Relaxed point defects in Ta5Al3C (P63/mcm)

Each is one defect in a periodic cell, named by the atoms that it adds and removes. Nearby atoms may have rearranged, and its site needn't be the most stable one. Unless it was free, the lattice is the bulk crystal's, which may come from another functional.

One interstitial C atom (Al24C9Ta40), relaxed in r2SCAN with the lattice free:
73
Lattice="-3.899 6.7185 5.3456 3.8781 -6.7204 5.3329 11.6581 6.7151 -0.0235" pbc="T T T"
Ta 1.833 -0.016 1.344
Ta -0.893 1.559 1.309
Al 1.59 2.731 1.301
Al 5.479 3.959 1.345
Ta 10.766 5.171 1.263
Al 8.477 6.714 1.299
C 0.041 0.019 2.643
C 7.802 -0.013 2.683
Ta 3.858 2.24 2.668
Ta 0.034 4.47 2.676
Ta 7.772 4.474 2.665
C 3.85 6.691 2.701
Ta 7.778 8.951 2.656
Al 10.101 3.953 3.918
Ta 9.907 6.704 3.886
Al 6.172 -2.766 4.007
Ta 8.618 -1.577 4.042
Ta 0.922 -1.545 4.011
Al 3.184 -0.002 3.999
Ta 5.958 -0.011 4.009
Ta 0.916 1.574 3.994
Ta 8.619 1.572 4.046
Al 6.152 2.731 3.968
Al 13.944 2.735 3.965
Al -1.588 2.751 3.999
Al 2.301 3.979 4.043
Ta 4.785 5.151 4.035
Ta 2.059 6.726 4
Al 7.073 6.711 4.022
Ta 4.784 8.254 4.058
Al 10.815 -0.015 4.388
Ta 3.879 -2.243 5.332
C 0.037 -0.007 5.314
Ta 3.891 2.233 5.345
Ta 7.776 4.397 5.291
Ta -0.016 4.482 5.348
Ta 0.008 8.947 5.342
Ta 7.73 9.032 5.288
C 7.733 -0.003 5.363
Ta 11.652 2.308 5.362
C 3.897 6.722 5.36
Ta 3.921 11.111 5.379
Al 8.613 6.72 6.265
Ta -0.848 1.566 6.635
Ta 10.809 5.133 6.608
Al 1.618 -2.741 6.709
Ta 6.854 -1.585 6.683
Ta 1.812 0.001 6.668
Al 4.586 -0.008 6.679
Ta 6.848 1.535 6.666
Al 1.598 2.755 6.67
Al 9.327 2.752 6.736
Al 5.484 3.97 6.689
Ta 3.001 5.171 6.685
Al 0.719 6.717 6.694
Ta 3.002 8.254 6.686
Al 5.491 9.435 6.745
Al 9.34 10.66 6.692
Ta 9.521 0.001 6.768
Ta 5.779 6.706 6.767
Ta 3.883 2.236 8.014
Ta -0.013 4.473 8.009
Ta 7.754 4.652 8
C 7.764 6.712 8
C 11.626 6.718 7.97
Ta 7.775 8.772 7.999
Ta 9.75 6.718 9.232
Al 3.152 -0.009 9.329
Ta 0.87 1.537 9.338
Al 6.188 2.763 9.307
Al 10.038 3.988 9.254
Ta 12.527 5.169 9.313
C 11.632 6.702 10.639
